Relaxed point defects in Ni5Ge2 (P63cm)

Each is one defect in a periodic cell, named by the atoms that it adds and removes. Nearby atoms may have rearranged, and its site needn't be the most stable one. Unless it was free, the lattice is the bulk crystal's, which may come from another functional.

One interstitial H atom (Ge12HNi30), relaxed in r2SCAN with the lattice free:
43
Lattice="-3.3446 -5.8494 -0.0089 -6.7207 0.0182 -0.0183 -0.0329 0.0005 -12.3141" pbc="T T T"
Ge -5.614 -5.823 -11.492
Ge -2.278 -3.931 -11.494
Ge -5.555 -1.861 -11.515
Ni -6.714 -3.838 -10.728
Ni -3.331 -1.95 -10.563
Ni -7.568 -1.43 -10.305
Ni -4.253 -4.254 -10.23
Ni -4.868 0.009 -10.231
H -7.305 -2.789 -9.474
Ni -5.873 -5.774 -9.075
Ni -8.74 -3.675 -9.078
Ni -5.467 -2.224 -9.077
Ge -10.048 -5.8 -8.705
Ge -3.319 -1.947 -8.077
Ge -6.662 -3.956 -7.739
Ni -4.343 -4.026 -7.683
Ni -7.697 -1.802 -7.724
Ni -4.642 -0.033 -7.695
Ni -8.785 -3.682 -6.485
Ni -5.439 -2.153 -6.464
Ni -2.472 -0.126 -6.478
Ni -6.709 0.014 -6.203
Ge -4.432 -3.923 -5.311
Ge -7.816 -1.903 -5.323
Ge -4.495 0.009 -5.307
Ni -6.703 -3.873 -4.451
Ni -3.355 -1.942 -4.432
Ni -5.19 -5.831 -4.08
Ni -9.141 -4.22 -4.081
Ni -5.796 -1.582 -4.068
Ni -7.57 -5.82 -2.927
Ni -4.609 -3.659 -2.919
Ni -1.248 -2.161 -2.91
Ge -10.068 -5.825 -2.574
Ge -6.728 -3.868 -1.89
Ge -3.366 -1.923 -1.892
Ni -5.429 -5.831 -1.563
Ni -2.352 -4.015 -1.55
Ni -5.683 -1.78 -1.551
Ni -7.595 -5.75 -0.357
Ni -4.65 -3.702 -0.326
Ni -1.274 -2.136 -0.329
Ni -3.355 -5.842 -0.065

One interstitial He atom (Ge36HeNi90), relaxed in r2SCAN with the lattice free:
127
Lattice="-10.1328 -5.8497 -0.0003 10.1327 -5.8496 0.0007 0.0006 -0.0004 12.2649" pbc="T T T"
Ge 1.151 -9.829 0.866
Ge -2.333 -7.788 0.865
Ge 4.469 -7.783 0.879
Ge -5.602 -5.832 0.86
Ge 1.177 -5.792 0.866
Ge 7.913 -5.835 0.879
Ge -2.254 -3.942 0.879
Ge 4.506 -3.939 0.86
Ge 1.092 -1.939 0.86
Ni -0.002 -7.803 1.417
Ni -3.379 -1.954 1.72
Ni 3.376 -1.953 1.669
Ni -6.747 -3.9 1.779
Ni -0.009 -3.896 1.78
Ni 6.752 -3.914 1.78
Ni -0.914 -10.058 2.128
Ni -4.334 -7.459 2.112
Ni 2.407 -7.466 2.128
Ni -8.266 -5.878 2.112
Ni -1.497 -5.886 2.128
Ni 5.226 -5.864 2.114
Ni -4.295 -4.246 2.113
Ni 2.464 -4.223 2.112
Ni -0.935 -1.601 2.114
Ni 1.304 -9.595 3.279
Ni -2.206 -8.038 3.279
Ni 4.623 -8.027 3.262
Ni -5.886 -5.833 3.251
Ni 0.898 -5.776 3.279
Ni 7.625 -5.847 3.263
Ni -2.121 -3.687 3.262
Ni 4.647 -3.692 3.251
Ni 1.235 -2.185 3.251
Ge -0.005 -11.691 3.628
Ge -3.366 -5.857 3.627
Ge 3.367 -5.863 3.628
Ge -0.002 -7.802 3.838
Ge 3.376 -1.954 4.198
Ge -6.723 -3.897 4.317
Ge -0.026 -3.876 4.318
Ge 6.743 -3.937 4.318
Ge -3.38 -1.954 4.263
Ni -0.984 -9.84 4.647
Ni -4.496 -7.628 4.611
Ni 2.255 -7.636 4.647
Ni -8.039 -5.934 4.612
Ni -1.275 -5.931 4.647
Ni 5.447 -5.892 4.634
Ni -4.383 -4.042 4.633
Ni 2.398 -3.999 4.612
Ni -1.072 -1.777 4.633
Ni 1.556 -9.706 5.848
Ni -2.428 -8.201 5.847
Ni 4.597 -8.031 5.845
Ni -5.863 -5.792 5.831
Ni 7.635 -5.818 5.845
Ni 0.867 -5.501 5.848
Ni -2.111 -3.703 5.845
Ni 4.673 -3.734 5.831
Ni 1.182 -2.188 5.831
Ni 0.008 -11.674 6.119
He -0.001 -7.802 6.132
Ni -3.359 -5.876 6.119
Ni 3.346 -5.86 6.119
Ge -1.149 -9.787 7.035
Ge -4.539 -7.779 7.006
Ge 2.292 -7.806 7.035
Ge -7.886 -5.897 7.006
Ge 5.589 -5.87 6.999
Ge -1.146 -5.816 7.035
Ge -4.472 -3.93 6.999
Ge 2.29 -3.885 7.006
Ge -1.121 -1.912 6.999
Ni -6.739 -3.918 7.888
Ni 0.002 -3.882 7.888
Ni 6.733 -3.912 7.888
Ni -3.378 -1.954 7.889
Ni 3.377 -1.954 7.932
Ni 0.914 -10.084 8.211
Ni 0 -7.804 8.21
Ni -2.432 -7.457 8.21
Ni -5.221 -5.856 8.241
Ni 1.516 -5.872 8.21
Ni 4.296 -4.257 8.241
Ni 0.923 -1.599 8.241
Ni 4.323 -7.472 8.261
Ni 8.259 -5.864 8.26
Ni -2.45 -4.226 8.26
Ni -1.25 -9.551 9.432
Ni -4.625 -8.025 9.397
Ni 2.137 -8.012 9.432
Ni 5.887 -5.854 9.397
Ni -7.63 -5.848 9.397
Ni -0.889 -5.848 9.432
Ni -4.633 -3.68 9.397
Ni 2.121 -3.688 9.397
Ni -1.256 -2.178 9.397
Ge -3.373 -5.855 9.749
Ge 3.373 -5.858 9.749
Ge 10.13 -5.848 9.75
Ge -6.751 -3.902 10.425
Ge -0.004 -3.9 10.425
Ge 6.753 -3.909 10.425
Ge -3.378 -1.954 10.437
Ge 3.377 -1.954 10.441
Ge -0.001 -7.803 10.594
Ni 1.054 -9.912 10.758
Ni -2.355 -7.663 10.758
Ni 4.419 -7.657 10.774
Ni 8.049 -5.854 10.774
Ni -5.46 -5.845 10.754
Ni 1.298 -5.836 10.758
Ni -2.337 -4.05 10.774
Ni 4.425 -4.055 10.755
Ni 1.033 -1.811 10.755
Ni -1.252 -9.537 11.989
Ni -4.653 -8.002 11.966
Ni 2.126 -8.02 11.989
Ni -7.635 -5.882 11.966
Ni -0.876 -5.854 11.989
Ni 5.875 -5.858 11.978
Ni -4.622 -3.687 11.978
Ni 2.152 -3.676 11.966
Ni -1.255 -2.165 11.978
Ni 3.383 -5.854 12.252
Ni -3.381 -5.848 12.252
Ni -0.004 -0.009 12.252

One interstitial N atom (Ge36NNi90), relaxed in r2SCAN with the lattice free:
127
Lattice="-10.1182 -5.8713 0.0085 10.1 -5.8398 -0.0159 -0.0146 0.0078 12.2927" pbc="T T T"
Ge 1.046 -9.799 0.868
Ge -2.268 -7.789 0.867
Ge 4.48 -7.737 0.862
Ge -5.579 -5.901 0.889
Ge 1.133 -5.837 0.862
Ge 7.877 -5.828 0.852
Ge -2.257 -3.938 0.875
Ge 4.474 -3.921 0.857
Ge 1.086 -1.971 0.876
Ni 3.356 -9.739 1.646
Ni -3.385 -9.754 1.749
Ni -0.003 -7.801 1.731
Ni -3.366 -1.956 1.733
Ni 3.366 -1.953 1.745
Ni -0.013 -3.905 1.786
Ni -0.955 -10.092 2.127
Ni -4.3 -7.475 2.138
Ni 2.447 -7.429 2.088
Ni -8.273 -5.865 2.104
Ni -1.528 -5.857 2.109
Ni 5.227 -5.826 2.102
Ni -4.297 -4.259 2.116
Ni 2.437 -4.24 2.095
Ni -0.93 -1.604 2.117
Ni 1.26 -9.53 3.235
Ni 4.614 -8.012 3.247
Ni 7.597 -5.826 3.245
Ni -2.12 -8.032 3.261
Ni -5.891 -5.851 3.26
Ni 0.86 -5.844 3.261
Ni -2.122 -3.677 3.272
Ni 4.624 -3.659 3.253
Ni 1.244 -2.168 3.268
Ge -10.119 -5.869 3.633
Ge -3.372 -5.862 3.626
Ge 3.37 -5.834 3.612
Ge -3.372 -9.743 4.297
Ge -6.746 -7.807 4.288
Ge 0.001 -7.807 4.261
Ge 6.735 -7.772 4.268
Ge -6.728 -3.905 4.282
Ge -0.003 -3.898 4.309
Ni -1.024 -9.891 4.638
Ni -4.432 -7.651 4.647
Ni 2.323 -7.651 4.581
Ni -8.035 -5.879 4.623
Ni -1.289 -5.876 4.628
Ni 5.452 -5.821 4.614
Ni -4.379 -4.027 4.605
Ni 2.34 -4.023 4.618
Ni -1.043 -1.8 4.645
Ni 1.303 -9.597 5.802
Ni -2.139 -8.022 5.831
Ni 4.644 -7.993 5.834
Ni -5.87 -5.757 5.833
Ni 0.868 -5.757 5.843
Ni 7.628 -5.81 5.808
Ni 4.615 -3.672 5.831
Ni 1.252 -2.148 5.845
Ni -2.052 -3.736 5.862
Ni -10.117 -5.869 6.142
Ni -3.369 -5.872 6.113
Ni 3.367 -5.832 6.098
Ge 2.097 -7.71 6.893
Ge -1.138 -9.777 7.005
Ge -4.512 -7.778 7.011
Ge -7.891 -5.896 7.01
Ge -1.154 -5.874 7.014
Ge 5.612 -5.809 6.983
Ge -4.411 -3.937 6.957
Ge 2.248 -3.919 7.002
Ge -1.149 -1.915 7.015
Ni 3.374 -9.705 7.69
Ni -3.395 -9.741 7.891
Ni -6.764 -7.809 7.921
Ni 6.662 -7.798 7.923
Ni -0.023 -3.897 7.866
Ni -0.039 -7.823 7.965
Ni 4.083 -7.233 8.147
Ni 0.885 -10.141 8.206
Ni -2.474 -7.46 8.244
Ni -5.216 -5.844 8.228
Ni 8.213 -5.843 8.234
Ni 4.27 -4.241 8.238
Ni 1.519 -5.868 8.266
Ni -2.468 -4.253 8.271
Ni 0.906 -1.58 8.254
N 3.871 -8.731 9.183
Ni -1.273 -9.547 9.408
Ni 2.085 -8.166 9.366
Ni -4.66 -8.022 9.411
Ni -0.889 -5.868 9.41
Ni -7.579 -5.784 9.43
Ni 5.857 -5.828 9.402
Ni 2.06 -3.662 9.391
Ni -1.279 -2.183 9.4
Ni -4.626 -3.75 9.496
Ge -3.378 -5.88 9.777
Ge 3.322 -5.729 9.827
Ge -0.015 -0.007 9.758
Ge -3.388 -9.749 10.427
Ge -0.047 -3.929 10.426
Ge 3.314 -1.953 10.402
Ge -0.021 -7.821 10.464
Ge 6.737 -7.774 10.456
Ni 4.351 -7.654 10.695
Ni 0.995 -9.936 10.778
Ni -2.346 -7.67 10.78
Ni -5.457 -5.921 10.795
Ni 1.25 -5.868 10.785
Ni 8.014 -5.812 10.767
Ni -2.367 -4.053 10.794
Ni 4.428 -4.002 10.794
Ni 0.945 -1.848 10.777
Ge -6.814 -4.05 11.056
Ni -1.268 -9.548 12.004
Ni -4.571 -8.048 12.023
Ni 2.06 -8.026 12
Ni -7.626 -6.148 12.022
Ni -0.91 -5.875 11.99
Ni 5.834 -5.946 11.976
Ni -4.652 -3.672 12.039
Ni 2.121 -3.684 11.969
Ni -1.33 -2.137 12.002
Ni -3.388 -5.853 12.285
Ni 3.346 -5.845 12.263
Ni -0.012 -0.019 12.281

One interstitial F atom (FGe36Ni90), relaxed in r2SCAN with the lattice free:
127
Lattice="-0.0098 -11.6859 0.0165 10.1449 -5.8345 0.0152 0.0085 -0.0172 12.2771" pbc="T T T"
Ni 3.406 -5.829 0.011
Ge 7.808 -13.584 0.887
Ge 4.543 -11.653 0.885
Ge 1.137 -9.81 0.875
Ge 7.875 -9.743 0.91
Ge 4.495 -7.753 0.908
Ge 1.202 -5.764 0.877
Ge 7.937 -5.821 0.907
Ge 4.522 -3.909 0.88
Ge 1.106 -1.918 0.873
Ni 0 -7.773 1.45
Ni 3.378 -13.61 1.697
Ni 6.761 -15.573 1.794
Ni 3.383 -9.721 1.774
Ni 10.136 -9.705 1.785
Ni 6.766 -7.765 1.77
Ni 5.802 -13.271 2.145
Ni 1.857 -11.696 2.143
Ni 5.837 -10.049 2.143
Ni 2.418 -7.428 2.144
Ni 5.243 -5.833 2.141
Ni 2.473 -4.188 2.128
Ni 9.227 -15.865 2.175
Ni 8.638 -11.688 2.152
Ni 9.21 -7.415 2.152
Ni 7.952 -13.849 3.273
Ni 4.243 -11.651 3.275
Ni 1.301 -9.544 3.263
Ni 8.017 -9.502 3.299
Ni 4.611 -7.992 3.294
Ni 7.644 -5.803 3.299
Ni 0.89 -5.742 3.263
Ni 4.662 -3.661 3.267
Ni 1.244 -2.157 3.264
Ge 6.768 -11.665 3.648
Ge 3.38 -5.829 3.644
Ge 10.13 -17.49 3.681
Ge -0.002 -7.76 3.918
Ge 3.379 -13.615 4.231
Ge 6.763 -15.566 4.342
Ge 3.391 -9.714 4.323
Ge 10.113 -9.678 4.329
Ge 6.748 -7.762 4.285
Ni 5.648 -13.434 4.649
Ni 2.079 -11.753 4.649
Ni 2.397 -3.975 4.624
Ni 9.212 -15.611 4.713
Ni 8.864 -11.751 4.669
Ni 5.726 -9.859 4.65
Ni 2.227 -7.584 4.664
Ni 9.048 -7.578 4.676
Ni 5.47 -5.827 4.654
Ni 7.753 -13.932 5.837
Ni 1.489 -9.686 5.835
Ni 4.658 -7.968 5.848
Ni 0.891 -5.483 5.84
Ni 1.147 -2.198 5.837
Ni 4.249 -11.585 5.862
Ni 7.975 -9.489 5.861
Ni 7.659 -5.67 5.865
Ni 4.66 -3.68 5.85
Ni 6.739 -11.665 6.132
Ni 3.388 -5.819 6.118
Ni 10.134 -17.501 6.184
Ni 0.02 -7.746 6.261
Ge 5.617 -13.595 7.043
Ge 2.235 -11.734 7.042
Ge 8.95 -11.557 6.997
Ge 5.644 -9.732 7.04
Ge 2.419 -7.844 6.979
Ge 9.044 -7.771 7.047
Ge 5.629 -5.838 7.029
Ge 2.312 -3.851 7.028
Ge 8.992 -15.552 7.087
Ni 6.768 -15.563 7.947
Ni 6.782 -7.779 7.931
Ni 0.034 -3.935 7.946
Ni 3.405 -13.629 7.971
Ni 3.378 -9.767 7.953
Ni 7.699 -13.217 8.196
Ni 0.887 -10.109 8.209
Ni 1.729 -5.869 8.155
Ni 4.913 -11.68 8.274
Ni 7.697 -10.056 8.296
Ni 4.338 -7.448 8.288
Ni 8.314 -5.837 8.275
Ni 4.335 -4.239 8.266
Ni 0.962 -1.642 8.259
F 0.214 -7.43 8.396
Ni 5.54 -13.853 9.441
Ni 2.51 -11.693 9.438
Ni 5.515 -9.518 9.438
Ni 8.912 -8.011 9.436
Ni 5.922 -5.845 9.43
Ni 2.153 -3.692 9.435
Ni 8.914 -15.357 9.498
Ni 9.243 -11.697 9.498
Ni 2.155 -8.032 9.47
Ge 0.013 -11.694 9.772
Ge 6.769 -11.684 9.784
Ge 3.415 -5.842 9.8
Ge 0.018 -3.904 10.446
Ge 6.787 -15.595 10.473
Ge 3.402 -13.642 10.475
Ge 3.397 -9.747 10.473
Ge 6.78 -7.8 10.463
Ni 7.809 -13.485 10.784
Ni 4.69 -11.697 10.792
Ni 1.051 -9.893 10.77
Ni 7.812 -9.878 10.812
Ni 4.455 -7.643 10.812
Ni 8.086 -5.884 10.814
Ni 1.324 -5.836 10.788
Ni 4.469 -4.045 10.785
Ni 1.073 -1.805 10.774
Ge 0.004 -7.804 10.855
Ni 5.521 -13.839 12.013
Ni 2.512 -11.692 12.009
Ni 9.293 -11.626 12.043
Ni 5.494 -9.544 12.011
Ni 2.183 -8.038 12.029
Ni 8.973 -8.045 12.02
Ni 5.911 -5.837 12.015
Ni 2.202 -3.659 11.995
Ni 8.836 -15.399 12.05
Ni 0.003 -11.702 12.278
Ni 6.774 -11.672 12.287

One interstitial O atom (Ge36Ni90O), relaxed in r2SCAN with the lattice free:
127
Lattice="-0.0001 -11.7053 -0.0183 10.1435 -5.8525 -0.0073 0.0022 0.0192 12.2784" pbc="T T T"
Ge 7.871 -13.617 0.829
Ge 4.539 -11.687 0.838
Ge 4.484 -3.927 0.845
Ge 1.133 -9.79 0.855
Ge 7.881 -9.783 0.853
Ge 4.498 -7.783 0.866
Ge 7.909 -5.864 0.851
Ge 1.169 -5.85 0.857
Ge 1.099 -1.932 0.859
Ni 6.761 -15.601 1.674
Ni 10.14 -9.764 1.739
Ni 0.006 -7.81 1.699
Ni 6.762 -7.814 1.737
Ni 3.379 -1.946 1.688
Ni 3.385 -9.751 1.756
Ni 9.225 -15.968 2.053
Ni 5.831 -13.301 2.082
Ni 1.86 -11.708 2.09
Ni 8.635 -11.71 2.115
Ni 5.843 -10.103 2.096
Ni 2.454 -7.465 2.113
Ni 9.212 -7.461 2.091
Ni 5.244 -5.855 2.095
Ni 2.445 -4.246 2.1
Ni 8.019 -13.878 3.199
Ni 4.25 -11.698 3.223
Ni 8.027 -9.55 3.249
Ni 7.618 -5.851 3.231
Ni 4.616 -3.671 3.221
Ni 1.24 -2.193 3.239
Ni 1.256 -9.539 3.263
Ni 4.642 -8.016 3.262
Ni 0.872 -5.867 3.251
Ge 6.775 -11.707 3.609
Ge 3.39 -5.85 3.605
Ge 0.004 -0.004 3.614
Ge 10.142 -13.68 4.23
Ge 6.714 -3.875 4.208
Ge 3.359 -1.957 4.225
Ge 3.409 -9.751 4.262
Ge 6.781 -7.811 4.253
Ge 0.005 -3.94 4.286
Ni 9.03 -15.765 4.522
Ni 5.633 -13.462 4.583
Ni 2.103 -11.753 4.588
Ni 8.858 -11.771 4.648
Ni 5.745 -9.889 4.615
Ni 9.14 -7.703 4.586
Ni 2.331 -7.638 4.644
Ni 5.488 -5.834 4.612
Ni 2.351 -4.031 4.61
Ni 7.787 -13.915 5.717
Ni 4.279 -11.627 5.808
Ni 1.581 -9.677 5.838
Ni 8.056 -9.57 5.817
Ni 4.712 -7.96 5.842
Ni 7.65 -6.088 5.818
Ni 0.909 -5.776 5.821
Ni 4.656 -3.679 5.809
Ni 1.245 -2.159 5.833
Ni 6.77 -11.695 6.111
Ni 10.144 -5.86 6.061
Ni 3.418 -5.801 6.072
Ge 8.7 -15.742 6.822
Ge 5.608 -13.613 6.978
Ge 2.261 -11.754 6.983
Ge 9.02 -11.689 7.007
Ge 5.662 -9.762 6.987
O 0.2 -8.968 7.001
Ge 9.054 -7.794 6.988
Ge 2.425 -7.701 7.002
Ge 5.639 -5.813 6.999
Ge 2.279 -3.89 6.987
Ni 3.4 -9.724 7.875
Ni 6.783 -7.79 7.854
Ni 0.014 -3.895 7.901
Ni 3.379 -1.946 7.923
Ni 6.709 -15.549 7.985
Ni 10.129 -13.463 8.224
Ni 7.668 -13.251 8.177
Ni 4.897 -11.686 8.22
Ni 0.93 -10.167 8.237
Ni 7.697 -10.078 8.231
Ni 1.611 -5.814 8.206
Ni 8.286 -5.836 8.243
Ni 4.292 -4.247 8.23
Ni 4.385 -7.45 8.284
Ni 0.928 -1.594 8.254
Ni 8.882 -15.372 9.386
Ni 5.488 -13.832 9.396
Ni 2.497 -11.669 9.389
Ni 5.521 -9.513 9.385
Ni 2.166 -7.976 9.412
Ni 8.892 -8.01 9.385
Ni 5.897 -5.817 9.408
Ni 2.127 -3.654 9.405
Ni 9.222 -11.651 9.457
Ge 6.747 -11.678 9.742
Ge 3.396 -5.837 9.777
Ge 10.129 -5.839 9.777
Ge 3.368 -13.623 10.431
Ge 3.392 -9.722 10.408
Ge 6.77 -7.78 10.408
Ge 0.002 -3.875 10.444
Ge 6.757 -15.57 10.458
Ge 0.009 -7.789 10.584
Ni 7.799 -13.484 10.732
Ni 4.666 -11.674 10.749
Ni 1.071 -9.894 10.766
Ni 7.807 -9.881 10.762
Ni 4.45 -7.636 10.785
Ni 1.296 -5.823 10.754
Ni 8.049 -5.826 10.762
Ni 4.41 -4.009 10.754
Ni 1.028 -1.792 10.77
Ni 8.901 -15.364 11.952
Ni 5.519 -13.848 11.964
Ni 2.5 -11.743 11.972
Ni 9.268 -11.701 12
Ni 5.526 -9.521 11.972
Ni 2.136 -7.993 11.981
Ni 8.873 -7.983 11.967
Ni 5.879 -5.776 11.97
Ni 2.127 -3.671 11.978
Ni 6.76 -11.68 12.236
Ni 3.388 -5.835 12.262
Ni 10.141 -5.83 12.26

One interstitial Cl atom (ClGe36Ni90), relaxed in r2SCAN with the lattice free:
127
Lattice="-10.1352 -5.8516 0 10.1352 -5.8516 0 0 0 12.3359" pbc="T T T"
Ge 1.106 -9.746 0.899
Ge -2.25 -7.762 0.899
Ge 4.473 -7.772 0.87
Ge -5.548 -5.755 0.887
Ge 1.146 -5.847 0.899
Ge 7.912 -5.813 0.87
Ge 4.534 -3.995 0.887
Ge -2.247 -3.919 0.87
Ge 1.017 -1.902 0.887
Ni -6.756 -7.785 1.45
Ni 6.758 -7.785 1.663
Ni -3.366 -9.73 1.777
Ni 3.368 -9.728 1.777
Ni 0.001 -7.785 1.787
Ni 0 -3.897 1.777
Ni -0.918 -10.073 2.131
Ni -4.335 -7.43 2.135
Ni 2.442 -7.436 2.131
Ni -8.274 -5.866 2.135
Ni 5.258 -5.875 2.14
Ni -1.521 -5.845 2.131
Ni -4.282 -4.187 2.14
Ni 2.476 -4.207 2.135
Ni -0.973 -1.589 2.14
Ni 1.26 -9.536 3.301
Ni -2.146 -8 3.301
Ni 4.614 -8.022 3.269
Ni -5.858 -5.755 3.273
Ni 0.888 -5.819 3.301
Ni 7.624 -5.81 3.269
Ni -2.101 -3.671 3.269
Ni 4.688 -3.726 3.273
Ni 1.172 -2.17 3.273
Ge 0.004 -11.685 3.647
Ge -3.379 -5.838 3.647
Ge 3.377 -5.832 3.647
Ge -6.756 -7.785 3.877
Ge 6.758 -7.785 4.199
Ge -3.359 -9.728 4.329
Ge 3.363 -9.724 4.329
Ge 0.001 -7.785 4.286
Ge -0.001 -3.904 4.329
Ni 5.471 -5.922 4.645
Ni -4.347 -3.979 4.645
Ni -1.121 -1.75 4.645
Ni -1.032 -9.872 4.653
Ni -4.525 -7.604 4.655
Ni 2.325 -7.635 4.653
Ni -8.028 -5.943 4.655
Ni -1.291 -5.847 4.653
Ni 2.42 -3.955 4.655
Ni 1.192 -9.488 5.877
Ni -2.07 -7.964 5.877
Ni 4.551 -8.05 5.866
Ni 0.881 -5.902 5.877
Ni 7.632 -5.741 5.866
Ni -5.852 -5.51 5.862
Ni 4.898 -3.854 5.862
Ni -2.045 -3.712 5.866
Ni 0.957 -2.288 5.862
Ni -0.022 -11.683 6.123
Ni 3.388 -5.855 6.123
Ni -3.364 -5.817 6.123
Ni -6.756 -7.785 6.193
Ge -4.324 -7.819 6.962
Ge -7.943 -5.661 6.962
Ge 2.134 -4.023 6.962
Ge -1.134 -9.756 7.058
Ge 2.275 -7.783 7.058
Ge 5.626 -5.9 7.053
Ge -1.138 -5.817 7.058
Ge -4.444 -3.856 7.053
Ge -1.179 -1.895 7.053
Ni 0.001 -7.785 7.924
Ni 6.758 -7.785 8.007
Ni -6.718 -3.92 7.981
Ni 6.707 -3.898 7.981
Ni 0.014 -3.833 7.981
Ni -5.032 -5.876 8.189
Ni 4.17 -4.381 8.189
Ni 0.864 -1.394 8.189
Ni 0.918 -10.087 8.32
Ni 4.311 -7.461 8.298
Ni -2.451 -7.428 8.32
Ni 1.536 -5.84 8.32
Ni 8.261 -5.828 8.298
Ni -2.434 -4.214 8.298
Cl -6.756 -7.785 8.534
Ni -1.267 -9.509 9.456
Ni -4.666 -7.986 9.526
Ni 2.128 -8.021 9.456
Ni -7.627 -5.874 9.526
Ni -0.858 -5.825 9.456
Ni 5.865 -5.833 9.472
Ni -4.622 -3.682 9.472
Ni 2.16 -3.643 9.526
Ni -1.241 -2.136 9.472
Ge -0.023 -11.673 9.844
Ge 3.38 -5.862 9.844
Ge -3.354 -5.82 9.844
Ge -3.386 -9.729 10.488
Ge 3.378 -9.746 10.488
Ge 0.001 -7.785 10.465
Ge 6.758 -7.785 10.51
Ge 0.011 -3.88 10.488
Ni 1.017 -9.863 10.842
Ni 4.426 -7.66 10.827
Ni -2.307 -7.626 10.842
Ni 1.292 -5.866 10.842
Ni -5.451 -5.843 10.836
Ni 8.032 -5.828 10.827
Ni -2.32 -4.015 10.827
Ni 4.409 -4.034 10.836
Ni 1.045 -1.774 10.836
Ge -6.756 -7.785 11.292
Ni -1.297 -9.545 12.047
Ni 2.174 -8.029 12.047
Ni -0.875 -5.781 12.047
Ni -4.496 -8.101 12.095
Ni 5.869 -5.875 12.054
Ni -7.612 -5.669 12.095
Ni -4.587 -3.658 12.054
Ni 1.975 -3.733 12.095
Ni -1.279 -2.118 12.054
Ni 0 -11.667 12.331
Ni -3.361 -5.843 12.331
Ni 3.364 -5.845 12.331

One interstitial Al atom (AlGe36Ni90), relaxed in r2SCAN with the lattice free:
127
Lattice="-10.1327 -5.8501 0 10.1327 -5.8501 0 0 0 12.2981" pbc="T T T"
Ni -3.362 -5.849 0.006
Ni 3.369 -5.84 0.006
Ni -0.004 -0.016 0.006
Ge 1.065 -9.805 0.878
Ge -2.258 -7.773 0.886
Ge 4.489 -7.722 0.878
Ge -5.552 -5.879 0.878
Ge 7.91 -5.86 0.886
Ge 1.15 -5.818 0.932
Ge -2.233 -3.938 0.932
Ge 4.483 -3.922 0.886
Ge 1.086 -1.949 0.932
Ni -6.754 -3.902 1.598
Ni 6.756 -3.902 1.718
Ni 0.002 -7.794 1.778
Ni 0.001 -3.902 1.843
Ni -3.371 -1.956 1.778
Ni 3.372 -1.954 1.778
Ni -0.945 -10.102 2.141
Ni -4.289 -7.471 2.141
Ni 5.237 -5.832 2.141
Ni 2.464 -7.467 2.185
Ni -8.276 -5.835 2.185
Ni -1.521 -5.848 2.163
Ni -4.319 -4.252 2.185
Ni 2.447 -4.247 2.163
Ni -0.924 -1.61 2.163
Ni 1.209 -9.501 3.27
Ni -2.11 -8.022 3.28
Ni 4.68 -7.998 3.27
Ni -5.886 -5.905 3.27
Ni 0.879 -5.855 3.324
Ni 7.621 -5.863 3.28
Ni -2.13 -3.685 3.324
Ni 4.624 -3.67 3.28
Ni 1.254 -2.164 3.324
Ge 0.002 -11.697 3.676
Ge -3.381 -5.853 3.676
Ge 3.381 -5.855 3.676
Ge -6.754 -3.902 4.038
Ge -0.005 -7.779 4.327
Ge 6.756 -3.902 4.26
Ge -3.354 -1.958 4.327
Ge 3.362 -1.968 4.327
Ge 0.001 -3.902 4.353
Ni -1.105 -9.921 4.646
Ni -4.366 -7.7 4.646
Ni 5.474 -5.785 4.646
Ni 2.42 -7.712 4.702
Ni -8.042 -5.751 4.702
Ni -1.3 -5.837 4.684
Ni -4.508 -4.092 4.702
Ni 2.328 -4.061 4.684
Ni -1.025 -1.807 4.684
Ni 0.986 -9.408 5.819
Ni 4.872 -7.851 5.819
Ni -5.856 -6.146 5.819
Ni -2.099 -7.99 5.872
Ni 0.881 -5.857 5.892
Ni 7.642 -5.889 5.872
Ni -2.133 -3.687 5.892
Ni 4.592 -3.675 5.872
Ni 1.254 -2.161 5.892
Ni 0.009 -11.689 6.177
Ni -3.392 -5.851 6.177
Ni 3.385 -5.865 6.177
Ni -6.754 -3.902 6.424
Ge -1.124 -9.768 7.052
Ge -4.489 -7.793 7.052
Ge 2.148 -7.735 7.053
Ge -7.885 -5.975 7.053
Ge -1.154 -5.853 7.059
Ge 5.616 -5.845 7.052
Ge 2.268 -3.926 7.059
Ge -4.393 -3.844 7.053
Ge -1.112 -1.926 7.059
Ni 0.001 -3.902 7.93
Ni 6.756 -3.902 7.909
Ni -0.018 -7.804 7.985
Ni 6.763 -7.784 7.985
Ni 3.39 -1.966 7.985
Ni 1.04 -10.121 8.211
Ni 4.228 -7.542 8.211
Ni -5.265 -5.742 8.211
Ni -2.457 -7.459 8.286
Ni 1.519 -5.841 8.318
Ni 8.282 -5.844 8.286
Ni 4.31 -4.252 8.286
Ni -2.437 -4.246 8.318
Ni 0.921 -1.618 8.318
Ge -6.754 -3.902 8.789
Ni -1.229 -9.536 9.433
Ni -4.637 -7.999 9.433
Ni 5.869 -5.869 9.433
Ni -0.875 -5.858 9.461
Ni 2.133 -3.682 9.461
Ni -1.255 -2.165 9.461
Ni 2.139 -7.969 9.581
Ni -7.679 -5.866 9.581
Ni -4.591 -3.72 9.581
Ge 0.003 -11.689 9.799
Ge -3.389 -5.856 9.799
Ge 3.388 -5.86 9.799
Ge 6.756 -3.902 10.432
Ge -0.012 -7.796 10.513
Ge 0.001 -3.902 10.459
Ge 3.38 -1.965 10.513
Ge -3.365 -1.944 10.513
Ni 1.05 -9.902 10.807
Ni -2.354 -7.668 10.799
Ni 4.413 -7.66 10.807
Ni -5.46 -5.843 10.807
Ni 1.296 -5.797 10.841
Ni 8.049 -5.829 10.799
Ni -2.288 -4.075 10.841
Ni 4.44 -4.057 10.799
Ni 0.995 -1.832 10.841
Al -6.754 -3.902 11.369
Ni -1.259 -9.545 12.025
Ni -4.614 -8.021 12.025
Ni -0.874 -5.927 12.049
Ni 5.876 -5.839 12.025
Ni 2.192 -3.647 12.049
Ni -1.316 -2.131 12.049
Ni 1.94 -7.915 12.114
Ni -7.626 -6.065 12.114
Ni -4.445 -3.574 12.114
